Relaxed structures from a DFT study of these cases:
- trimethoxy(phenyl)silane adsorbed on bare Cu(111)
- the reaction SiPh(OMe)3 → SiPh(OMe)2* + OMe* (SiPh(OMe)3 = trimethoxy(phenyl)silane) on bare Cu(111)
- the reaction SiPh(OMe)3 → C9H13O3Si* + H* (by C-H scission; SiPh(OMe)3 = trimethoxy(phenyl)silane) on bare Cu(111)

They can include metastable forms and reference structures, such as a clean host or a free molecule. Learned potentials proposed many of the starting structures, and made any amorphous part.

A slab (C9Cu108H14O3Si), relaxed in r2SCAN+rVV10 with the first 54 atoms held:
135
Lattice="13.0813 0 0 -6.5407 11.3288 0 0 0 30" pbc="T T F"
Cu 2.907 0 6
Cu 7.267 0 6
Cu 11.628 0 6
Cu 0.727 1.259 6
Cu 5.087 1.259 6
Cu 9.448 1.259 6
Cu -1.454 2.518 6
Cu 2.907 2.518 6
Cu 7.267 2.518 6
Cu 0.727 3.776 6
Cu 5.087 3.776 6
Cu 9.448 3.776 6
Cu -1.454 5.035 6
Cu 2.907 5.035 6
Cu 7.267 5.035 6
Cu -3.634 6.294 6
Cu 0.727 6.294 6
Cu 5.087 6.294 6
Cu -1.454 7.552 6
Cu 2.907 7.552 6
Cu 7.267 7.552 6
Cu -3.634 8.811 6
Cu 0.727 8.811 6
Cu 5.087 8.811 6
Cu -5.814 10.07 6
Cu -1.454 10.07 6
Cu 2.907 10.07 6
Cu 1.454 0 8.056
Cu 5.814 0 8.056
Cu 10.174 0 8.056
Cu -0.727 1.259 8.056
Cu 3.634 1.259 8.056
Cu 7.994 1.259 8.056
Cu 1.454 2.518 8.056
Cu 5.814 2.518 8.056
Cu 10.174 2.518 8.056
Cu -0.727 3.776 8.056
Cu 3.634 3.776 8.056
Cu 7.994 3.776 8.056
Cu -2.907 5.035 8.056
Cu 1.454 5.035 8.056
Cu 5.814 5.035 8.056
Cu -0.727 6.294 8.056
Cu 3.634 6.294 8.056
Cu 7.994 6.294 8.056
Cu -2.907 7.552 8.056
Cu 1.454 7.552 8.056
Cu 5.814 7.552 8.056
Cu -5.087 8.811 8.056
Cu -0.727 8.811 8.056
Cu 3.634 8.811 8.056
Cu -2.907 10.07 8.056
Cu 1.454 10.07 8.056
Cu 5.814 10.07 8.056
Cu 0.01 0.022 10.118
Cu 10.909 1.247 10.124
Cu 2.177 1.259 10.1
Cu 6.543 1.251 10.092
Cu -0.01 2.515 10.106
Cu 4.367 2.516 10.086
Cu 8.719 2.517 10.096
Cu -2.171 3.78 10.13
Cu 2.173 3.774 10.101
Cu 6.543 3.779 10.095
Cu 4.362 5.037 10.087
Cu 8.72 5.04 10.091
Cu -2.174 6.285 10.109
Cu 2.184 6.288 10.087
Cu 6.536 6.298 10.095
Cu 0 7.546 10.09
Cu -4.363 7.562 10.09
Cu 4.367 7.567 10.121
Cu -2.185 8.814 10.087
Cu 2.178 8.8 10.095
Cu 6.537 8.815 10.088
Cu -4.38 10.071 10.115
Cu -0.004 10.06 10.094
Cu 4.356 10.063 10.08
Cu -2.178 11.324 10.085
Cu 2.178 11.32 10.091
Cu 0 5.009 10.151
Cu 5.087 1.246 12.123
Cu 9.409 1.237 12.119
Cu 2.977 2.52 12.11
Cu 7.239 2.508 12.119
Cu 11.567 2.494 12.145
Cu 5.09 3.788 12.124
Cu 9.414 3.789 12.116
Cu 2.922 5.046 12.124
Cu 7.258 5.04 12.13
Cu 0.75 6.3 12.113
Cu 5.088 6.296 12.136
Cu 9.431 6.312 12.115
Cu 7.273 7.543 12.124
Cu -1.453 7.58 12.108
Cu 2.909 7.552 12.14
Cu -3.635 8.813 12.135
Cu 0.722 8.802 12.137
Cu -1.454 10.069 12.137
Cu 2.876 10.056 12.12
Cu -3.618 11.317 12.121
Cu 0.711 11.314 12.128
Cu 5.071 11.291 12.149
Cu 0.77 1.307 12.185
Cu 0.767 3.732 12.208
Cu -1.463 5.073 12.204
Cu 5.086 8.803 12.188
Cu -5.811 10.075 12.179
H 5.812 10.074 13.116
C 0.442 2.521 13.943
O -0.989 2.477 14.252
H 0.885 1.614 14.377
H 0.913 3.36 14.474
O -1.422 5.092 14.503
H -0.128 6.655 14.869
H -1.857 7.06 14.935
H 9.879 1.056 15.097
C 9.145 1.855 15.148
H 7.48 0.496 15.167
C 7.791 1.535 15.187
H 5.783 2.299 15.247
C 6.837 2.548 15.232
C 9.566 3.195 15.157
Si -1.725 3.628 15.169
C 7.236 3.882 15.241
C 8.59 4.201 15.204
H 8.888 5.246 15.193
C -1.109 6.309 15.2
H 6.494 4.672 15.261
H -1.101 6.136 16.276
O -1.071 3.692 16.658
H -0.557 1.743 17.177
C -1.128 2.592 17.562
H 10.919 2.279 17.734
H -0.692 2.914 18.506
